Relaxed crystal structures

Na2Zn(CO3)2 (R-3), relaxed in r2SCAN:
{"group": "R-3", "cell": {"a": 4.918, "c": 16.322}, "sites": [["Na", "6c", 0, 0, 0.1939], ["Zn", "3a", 0, 0, 0], ["C", "6c", 0, 0, 0.4094], ["O", "18f", 0.0615, 0.2872, 0.5887]]}

NaAl(CO3)2 (R3), relaxed in r2SCAN:
{"group": "R3", "cell": {"a": 4.64, "c": 16.582}, "sites": [["Na", "3a", 0, 0, 0.8244], ["Al", "3a", 0, 0, 0.0058], ["C", "3a", 0, 0, 0.4036], ["C", "3a", 0, 0, 0.6066], ["O", "9b", 0.0873, -0.2807, 0.0724], ["O", "9b", -0.091, 0.2746, -0.0615]]}

NaCo(CO3)2 (R3), relaxed in r2SCAN:
{"group": "R3", "cell": {"a": 4.576, "c": 16.688}, "sites": [["Na", "3a", 0, 0, 0.8225], ["Co", "3a", 0, 0, -0.0001], ["C", "3a", 0, 0, 0.3964], ["C", "3a", 0, 0, 0.6021], ["O", "9b", 0.0715, -0.2997, 0.0659], ["O", "9b", -0.0718, 0.2982, -0.067]]}

NaCo(CO3)2 (R-3), no spin, relaxed in r2SCAN:
{"group": "R-3", "cell": {"a": 4.581, "c": 15.881}, "sites": [["Na", "3a", 0, 0, 0], ["Co", "3b", 0, 0, 0.5], ["C", "6c", 0, 0, 0.2336], ["O", "18f", 0.262, -0.0334, 0.2361]]}

Na2Fe(CO3)2 (R-3), relaxed in r2SCAN:
{"group": "R-3", "cell": {"a": 4.979, "c": 16.186}, "sites": [["Na", "6c", 0, 0, 0.1952], ["Fe", "3a", 0, 0, 0], ["C", "6c", 0, 0, 0.41], ["O", "18f", 0.0658, 0.2852, 0.5885]]}
